Relaxed structures from a DFT study of interstitial Ta at the 90° Shockley partial in Si (Fd-3m)

They can include metastable forms and reference structures, such as a clean host or a free molecule. Learned potentials proposed many of the starting structures, and made any amorphous part.

The defect in the dipole's cell (Si576Ta, charge +2, net moment 0.7 μB), relaxed in r2SCAN:
577
Lattice="18.8602 -18.9094 0.0129 21.0645 18.9094 -0.0214 0 0 15.3992" pbc="T T T"
Si 19.638 -16.149 0.02
Si 21.828 -15.349 0.02
Si 15.07 -12.993 0.015
Si 21.735 -12.991 0.014
Si 17.292 -12.201 0.016
Si 23.922 -12.164 0.012
Si 10.546 -9.858 0.016
Si 17.26 -9.836 0.013
Si 23.897 -9.821 0.008
Si 19.487 -9.054 0.011
Si 19.518 -6.694 0.011
Si 8.261 -5.883 0.01
Si 15.071 -5.897 0.006
Si 21.746 -5.909 0.007
Si 28.34 -5.945 0.016
Si 21.846 -3.551 0.007
Si 28.395 -3.605 0.016
Si 15.171 -3.53 0.006
Si 3.681 -2.757 0.02
Si 17.446 -2.758 0.006
Si 24.087 -2.784 -0.004
Si 17.744 -0.408 0.016
Si 1.08 0.397 0.029
Si 19.984 0.399 -0.001
Ta 29.124 0.976 0.048
Si 20.261 2.749 0.009
Si 26.933 2.746 0
Si 34.023 2.707 0.015
Si 7.339 2.788 0.003
Si 13.744 2.892 0.017
Si 22.509 3.549 0.008
Si 15.954 3.601 0.007
Si 36.231 3.554 0.001
Si 16.016 5.937 0.008
Si 22.613 5.908 0.006
Si 29.347 5.895 0.009
Si 31.62 6.646 0.003
Si 18.224 6.71 0.003
Si 24.855 6.685 0.012
Si 11.641 9.06 -0.012
Si 18.247 9.057 0.003
Si 24.89 9.052 0.004
Si 13.849 9.818 0.019
Si 20.455 9.85 -0.002
Si 27.126 9.83 0.012
Si 13.827 12.151 0.045
Si 20.422 12.207 -0.005
Si 27.104 12.207 0
Si 16.018 12.941 -0.01
Si 22.631 12.996 -0.005
Si 22.535 15.355 -0.007
Si 18.102 16.133 -0.008
Si 30.611 -2.897 0.114
Si 3.346 -0.398 0.081
Si 7.629 0.426 0.074
Si 29.338 3.505 0.12
Si 13.351 0.61 0.265
Si 31.141 -0.664 0.61
Si 11.137 0.613 1.257
Si 33.306 -0.578 1.718
Si 11.722 -3.424 1.807
Si 10.577 2.864 1.761
Si 16.322 -16.143 1.943
Si 18.525 -15.344 1.945
Si 18.419 -12.988 1.94
Si 25.021 -12.961 1.923
Si 13.912 -12.237 1.941
Si 20.627 -12.201 1.938
Si 13.9 -9.849 1.931
Si 20.593 -9.845 1.934
Si 27.185 -9.822 1.907
Si 16.139 -9.055 1.94
Si 22.801 -9.051 1.935
Si 29.404 -9.099 1.925
Si 9.433 -9.037 1.945
Si 29.397 -6.779 1.931
Si 16.171 -6.681 1.942
Si 22.826 -6.703 1.933
Si 9.437 -6.633 1.931
Si 18.418 -5.906 1.938
Si 25.04 -5.931 1.923
Si 11.69 -5.823 1.87
Si 25.123 -3.585 1.927
Si 4.835 -3.534 1.948
Si 18.523 -3.541 1.942
Si 33.742 -2.875 1.929
Si 20.776 -2.752 1.933
Si 27.333 -2.826 1.927
Si 14.06 -2.702 1.91
Si 27.556 -0.485 1.925
Si 21.044 -0.398 1.924
Si 23.312 0.405 1.897
Si 37.715 0.408 1.914
Si 4.073 2.76 1.935
Si 16.968 2.752 1.937
Si 23.614 2.755 1.929
Si 32.799 3.425 1.931
Si 19.193 3.546 1.935
Si 6.227 3.606 1.906
Si 12.712 3.726 1.922
Si 32.741 5.826 1.927
Si 19.296 5.902 1.93
Si 25.974 5.9 1.94
Si 12.733 6.034 1.931
Si 14.949 6.733 1.933
Si 21.518 6.7 1.93
Si 8.341 6.764 1.862
Si 28.269 9.04 1.936
Si 14.954 9.06 1.94
Si 21.554 9.061 1.927
Si 17.152 9.845 1.928
Si 23.778 9.85 1.927
Si 17.118 12.189 1.925
Si 23.756 12.215 1.923
Si 19.311 12.988 1.921
Si 25.98 13.009 1.925
Si 19.212 15.34 1.915
Si 21.398 16.144 1.916
Si 21.084 18.503 1.926
Si 31.591 -6.019 2.005
Si 7.059 -2.707 1.957
Si 14.532 -0.374 2.012
Si 4.476 0.413 2.002
Si 16.751 0.398 1.963
Si 30.506 2.664 2.032
Si 25.898 3.533 1.963
Si 28.239 6.637 1.974
Si 31.581 -3.693 2.068
Si 6.789 -0.341 2.108
Si 29.822 0.351 2.381
Si 11.236 -0.343 3.466
Si 34.288 0.36 3.699
Si 9.467 3.68 3.696
Si 26.087 -9.076 3.84
Si 12.779 -9.027 3.848
Si 12.795 -6.628 3.826
Si 28.301 -6.041 3.85
Si 24.081 -2.762 3.85
Si 10.662 -2.65 3.756
Si 24.317 -0.407 3.833
Si 36.586 -0.412 3.787
Si 26.54 0.382 3.819
Si 34.009 2.718 3.845
Si 13.685 2.78 3.829
Si 36.227 3.542 3.845
Si 9.447 6.004 3.765
Si 18.238 9.037 3.849
Si 20.415 12.196 3.847
Si 27.148 12.257 3.845
Si 22.622 12.987 3.846
Si 22.52 15.344 3.84
Si 18.111 16.148 3.836
Si 19.644 -16.145 3.872
Si 21.832 -15.344 3.872
Si 15.07 -13.002 3.862
Si 21.731 -12.992 3.864
Si 17.293 -12.208 3.864
Si 23.925 -12.198 3.859
Si 10.55 -9.865 3.865
Si 23.887 -9.854 3.857
Si 17.264 -9.843 3.861
Si 19.489 -9.059 3.86
Si 19.523 -6.698 3.859
Si 26.087 -6.748 3.851
Si 15.057 -5.869 3.865
Si 21.747 -5.906 3.857
Si 8.324 -5.801 3.865
Si 28.312 -3.732 3.854
Si 34.817 -3.605 3.873
Si 15.131 -3.492 3.872
Si 21.853 -3.549 3.856
Si 8.312 -3.387 3.855
Si 3.658 -2.766 3.864
Si 17.425 -2.744 3.869
Si 3.333 -0.406 3.873
Si 17.725 -0.395 3.926
Si 1.101 0.406 3.85
Si 13.434 0.423 3.905
Si 19.994 0.398 3.881
Si 27.005 2.706 3.885
Si 20.269 2.75 3.859
Si 7.292 2.89 3.858
Si 15.903 3.547 3.857
Si 22.517 3.548 3.854
Si 29.369 5.812 3.905
Si 15.994 5.898 3.856
Si 22.624 5.912 3.853
Si 31.615 6.641 3.857
Si 18.207 6.686 3.853
Si 24.865 6.703 3.861
Si 11.641 6.769 3.852
Si 11.636 9.089 3.857
Si 24.906 9.075 3.852
Si 13.856 9.81 3.869
Si 20.445 9.839 3.851
Si 27.148 9.864 3.855
Si 13.843 12.134 3.894
Si 16.02 12.959 3.855
Si 30.453 -2.883 3.989
Si 29.346 3.403 3.959
Si 7.699 0.6 4.125
Si 29.879 -0.652 4.563
Si 9.905 0.603 5.125
Si 27.682 -0.616 5.582
Si 10.444 2.848 5.629
Si 11.713 -3.433 5.741
Si 33.445 -0.429 5.708
Si 37.701 0.401 5.714
Si 8.355 6.744 5.715
Si 21.103 18.511 5.749
Si 16.306 -16.151 5.795
Si 18.513 -15.354 5.798
Si 18.413 -12.995 5.793
Si 25.019 -12.947 5.798
Si 13.944 -12.201 5.786
Si 20.622 -12.208 5.791
Si 20.586 -9.852 5.788
Si 13.917 -9.826 5.772
Si 27.191 -9.832 5.761
Si 22.794 -9.063 5.782
Si 29.397 -9.067 5.791
Si 9.431 -9.043 5.789
Si 16.152 -9.046 5.784
Si 16.182 -6.678 5.78
Si 22.815 -6.715 5.785
Si 29.393 -6.744 5.797
Si 9.436 -6.643 5.786
Si 31.6 -6.008 5.822
Si 18.427 -5.906 5.783
Si 25.025 -5.948 5.777
Si 11.684 -5.83 5.765
Si 25.085 -3.612 5.783
Si 4.818 -3.549 5.781
Si 18.537 -3.546 5.783
Si 27.294 -2.903 5.772
Si 20.787 -2.752 5.783
Si 33.706 -2.794 5.775
Si 7.029 -2.708 5.772
Si 14.023 -2.696 5.821
Si 21.072 -0.402 5.794
Si 4.313 0.407 5.827
Si 23.31 0.404 5.776
Si 16.955 2.746 5.786
Si 4.074 2.772 5.787
Si 23.605 2.754 5.78
Si 19.188 3.538 5.781
Si 25.879 3.531 5.786
Si 32.863 3.518 5.791
Si 6.234 3.627 5.803
Si 12.657 3.581 5.755
Si 12.7 5.926 5.763
Si 19.294 5.899 5.779
Si 25.974 5.898 5.782
Si 32.788 5.889 5.779
Si 14.916 6.685 5.779
Si 21.519 6.692 5.778
Si 28.231 6.662 5.798
Si 14.94 9.023 5.786
Si 28.262 9.05 5.78
Si 21.554 9.053 5.775
Si 17.144 9.815 5.772
Si 23.777 9.843 5.777
Si 17.122 12.159 5.766
Si 23.75 12.207 5.771
Si 19.308 12.988 5.768
Si 25.973 12.995 5.77
Si 19.218 15.346 5.762
Si 21.407 16.148 5.766
Si 31.579 -3.684 5.861
Si 6.523 -0.375 5.887
Si 16.598 0.404 5.853
Si 30.642 2.68 5.879
Si 14.273 -0.336 5.951
Si 31.266 0.377 6.116
Si 9.812 -0.375 7.312
Si 10.41 -2.682 7.598
Si 26.754 0.338 7.584
Si 34.516 0.373 7.617
Si 9.464 3.672 7.589
Si 9.439 5.994 7.643
Si 19.635 -16.149 7.727
Si 21.827 -15.35 7.725
Si 15.071 -12.992 7.717
Si 21.734 -12.991 7.717
Si 17.292 -12.2 7.719
Si 23.921 -12.164 7.714
Si 10.551 -9.859 7.716
Si 17.262 -9.835 7.715
Si 23.896 -9.821 7.71
Si 19.488 -9.052 7.713
Si 12.787 -9.049 7.699
Si 26.104 -9.042 7.686
Si 12.817 -6.664 7.676
Si 19.521 -6.69 7.714
Si 26.125 -6.702 7.702
Si 8.261 -5.883 7.71
Si 15.074 -5.895 7.708
Si 21.748 -5.902 7.711
Si 28.337 -5.938 7.721
Si 28.382 -3.594 7.731
Si 34.815 -3.636 7.671
Si 8.186 -3.51 7.7
Si 15.175 -3.529 7.708
Si 21.857 -3.542 7.714
Si 3.68 -2.757 7.721
Si 17.451 -2.756 7.71
Si 24.091 -2.753 7.708
Si 17.756 -0.407 7.721
Si 24.446 -0.409 7.652
Si 36.723 -0.41 7.668
Si 1.072 0.397 7.74
Si 20.001 0.396 7.709
Si 20.264 2.747 7.707
Si 27.022 2.698 7.674
Si 34.016 2.709 7.718
Si 7.338 2.788 7.704
Si 13.743 2.892 7.716
Si 29.328 3.443 7.729
Si 22.512 3.543 7.706
Si 15.953 3.601 7.706
Si 36.225 3.553 7.708
Si 29.362 5.837 7.71
Si 16.015 5.936 7.706
Si 22.618 5.903 7.704
Si 11.643 6.739 7.683
Si 18.224 6.71 7.703
Si 24.86 6.682 7.708
Si 31.609 6.651 7.698
Si 24.892 9.049 7.703
Si 11.639 9.063 7.69
Si 18.247 9.058 7.703
Si 13.852 9.806 7.708
Si 27.128 9.829 7.707
Si 20.454 9.851 7.699
Si 13.835 12.133 7.725
Si 20.421 12.208 7.696
Si 27.105 12.205 7.698
Si 16.023 12.937 7.681
Si 22.63 12.998 7.697
Si 22.534 15.357 7.695
Si 18.109 16.135 7.683
Si 30.598 -2.877 7.818
Si 3.34 -0.398 7.787
Si 7.628 0.426 7.775
Si 13.352 0.609 7.964
Si 31.152 -0.63 8.262
Si 11.137 0.613 8.955
Si 33.319 -0.616 9.358
Si 11.722 -3.425 9.507
Si 10.578 2.863 9.46
Si 18.417 -12.989 9.642
Si 25.021 -12.961 9.625
Si 13.896 -12.251 9.639
Si 20.626 -12.199 9.64
Si 13.894 -9.859 9.631
Si 20.596 -9.841 9.635
Si 27.184 -9.822 9.608
Si 16.134 -9.061 9.641
Si 29.399 -9.094 9.628
Si 9.431 -9.039 9.642
Si 22.805 -9.042 9.636
Si 29.394 -6.772 9.636
Si 16.17 -6.684 9.644
Si 22.837 -6.69 9.635
Si 9.437 -6.635 9.63
Si 18.418 -5.906 9.641
Si 25.052 -5.907 9.628
Si 11.689 -5.823 9.57
Si 25.15 -3.553 9.634
Si 4.833 -3.535 9.649
Si 18.529 -3.541 9.646
Si 33.757 -2.902 9.611
Si 14.06 -2.702 9.61
Si 20.783 -2.75 9.64
Si 21.076 -0.399 9.633
Si 27.603 -0.418 9.625
Si 23.359 0.39 9.598
Si 37.684 0.402 9.631
Si 23.621 2.743 9.62
Si 4.074 2.76 9.637
Si 16.967 2.753 9.636
Si 32.731 3.395 9.629
Si 19.192 3.546 9.631
Si 25.905 3.5 9.613
Si 6.227 3.605 9.607
Si 12.712 3.727 9.621
Si 32.721 5.808 9.619
Si 19.296 5.902 9.629
Si 25.985 5.874 9.623
Si 12.733 6.034 9.629
Si 28.244 6.638 9.645
Si 14.949 6.732 9.631
Si 21.519 6.698 9.626
Si 8.341 6.764 9.563
Si 28.266 9.035 9.632
Si 14.954 9.059 9.636
Si 21.554 9.059 9.626
Si 17.152 9.846 9.627
Si 23.779 9.846 9.626
Si 17.116 12.191 9.623
Si 23.755 12.212 9.624
Si 19.308 12.99 9.621
Si 25.979 13.008 9.624
Si 19.207 15.342 9.613
Si 21.394 16.145 9.618
Si 21.064 18.503 9.637
Si 16.308 -16.147 9.652
Si 18.515 -15.347 9.651
Si 31.605 -6.061 9.685
Si 31.608 -3.752 9.714
Si 27.366 -2.777 9.66
Si 7.058 -2.707 9.657
Si 14.533 -0.374 9.711
Si 4.474 0.412 9.705
Si 16.752 0.399 9.663
Si 30.389 2.662 9.704
Si 6.788 -0.342 9.81
Si 29.823 0.355 9.854
Si 11.236 -0.343 11.164
Si 34.191 0.324 11.405
Si 9.469 3.678 11.396
Si 26.09 -9.068 11.54
Si 12.775 -9.031 11.547
Si 12.793 -6.631 11.525
Si 10.661 -2.65 11.455
Si 36.528 -0.421 11.504
Si 33.951 2.691 11.541
Si 13.686 2.781 11.528
Si 22.514 3.543 11.54
Si 36.186 3.525 11.548
Si 22.623 5.907 11.547
Si 9.448 6.003 11.464
Si 24.869 6.684 11.545
Si 18.236 9.04 11.549
Si 24.908 9.062 11.548
Si 27.147 9.863 11.548
Si 20.412 12.196 11.546
Si 27.147 12.255 11.545
Si 22.619 12.986 11.546
Si 22.515 15.343 11.542
Si 18.104 16.147 11.538
Si 19.644 -16.145 11.572
Si 21.832 -15.343 11.572
Si 15.054 -13.017 11.561
Si 21.732 -12.991 11.564
Si 17.281 -12.217 11.564
Si 23.926 -12.194 11.559
Si 10.548 -9.869 11.562
Si 17.26 -9.85 11.561
Si 23.89 -9.849 11.557
Si 19.487 -9.06 11.56
Si 19.526 -6.699 11.56
Si 26.096 -6.738 11.552
Si 28.303 -6.017 11.559
Si 15.055 -5.871 11.565
Si 21.753 -5.901 11.559
Si 8.323 -5.803 11.563
Si 28.334 -3.702 11.578
Si 34.814 -3.611 11.571
Si 15.129 -3.494 11.571
Si 21.869 -3.544 11.56
Si 8.312 -3.388 11.555
Si 30.518 -2.957 11.628
Si 3.654 -2.767 11.565
Si 17.423 -2.745 11.568
Si 24.1 -2.749 11.561
Si 3.327 -0.407 11.575
Si 17.726 -0.395 11.624
Si 24.377 -0.4 11.555
Si 1.092 0.404 11.555
Si 13.434 0.423 11.602
Si 19.997 0.396 11.575
Si 26.622 0.371 11.602
Si 20.268 2.748 11.554
Si 26.978 2.706 11.565
Si 7.295 2.889 11.558
Si 29.29 3.438 11.64
Si 15.903 3.55 11.556
Si 29.355 5.833 11.593
Si 15.992 5.903 11.557
Si 31.605 6.636 11.551
Si 18.207 6.688 11.552
Si 11.641 6.767 11.55
Si 11.637 9.087 11.555
Si 13.858 9.802 11.569
Si 20.444 9.839 11.55
Si 13.845 12.122 11.592
Si 16.017 12.954 11.558
Si 7.703 0.6 11.824
Si 30.031 -0.701 11.935
Si 9.907 0.603 12.824
Si 28.041 -0.474 13.315
Si 10.446 2.848 13.329
Si 11.712 -3.434 13.44
Si 37.673 0.394 13.416
Si 8.356 6.743 13.414
Si 21.086 18.508 13.45
Si 16.297 -16.154 13.487
Si 18.508 -15.355 13.493
Si 18.412 -12.994 13.49
Si 25.02 -12.947 13.496
Si 13.922 -12.227 13.485
Si 20.623 -12.203 13.489
Si 13.903 -9.844 13.47
Si 20.594 -9.844 13.487
Si 27.192 -9.834 13.458
Si 16.142 -9.057 13.482
Si 29.398 -9.072 13.489
Si 9.429 -9.045 13.486
Si 22.804 -9.046 13.48
Si 29.394 -6.75 13.494
Si 16.176 -6.687 13.478
Si 22.839 -6.692 13.483
Si 9.434 -6.644 13.485
Si 31.603 -6.024 13.523
Si 18.422 -5.911 13.481
Si 25.056 -5.907 13.476
Si 11.682 -5.831 13.463
Si 31.593 -3.705 13.549
Si 4.819 -3.551 13.48
Si 18.532 -3.551 13.48
Si 25.166 -3.557 13.479
Si 20.782 -2.756 13.478
Si 27.377 -2.761 13.492
Si 33.707 -2.802 13.484
Si 7.029 -2.709 13.471
Si 14.02 -2.696 13.519
Si 21.063 -0.406 13.492
Si 33.367 -0.445 13.477
Si 4.317 0.406 13.523
Si 16.593 0.405 13.547
Si 23.302 0.406 13.457
Si 16.956 2.748 13.485
Si 4.077 2.771 13.484
Si 23.585 2.756 13.477
Si 19.189 3.539 13.477
Si 25.852 3.523 13.458
Si 32.803 3.46 13.513
Si 6.236 3.627 13.501
Si 12.659 3.58 13.454
Si 12.702 5.925 13.462
Si 19.294 5.899 13.477
Si 25.959 5.893 13.486
Si 32.756 5.852 13.474
Si 14.915 6.689 13.482
Si 21.52 6.691 13.473
Si 28.21 6.67 13.479
Si 14.937 9.029 13.494
Si 21.554 9.052 13.473
Si 28.256 9.059 13.481
Si 17.142 9.816 13.475
Si 23.778 9.837 13.472
Si 17.118 12.161 13.471
Si 23.75 12.202 13.468
Si 19.304 12.987 13.47
Si 25.972 12.994 13.469
Si 19.21 15.346 13.465
Si 21.4 16.146 13.468
Si 6.526 -0.376 13.584
Si 14.269 -0.335 13.648
Si 30.531 2.638 13.552
Si 31.082 0.285 13.734
Si 9.814 -0.375 15.011
Si 10.411 -2.682 15.297
Si 26.629 0.374 15.349
Si 34.487 0.375 15.342
Si 9.465 3.672 15.288
Si 9.44 5.995 15.342
Si 12.786 -9.053 15.397
Si 26.105 -9.043 15.383
Si 12.814 -6.666 15.374
Si 26.128 -6.704 15.397
Si 34.804 -3.63 15.389
Si 8.186 -3.509 15.398
Si 24.371 -0.436 15.355
Si 36.705 -0.414 15.378
Si 11.645 6.737 15.382
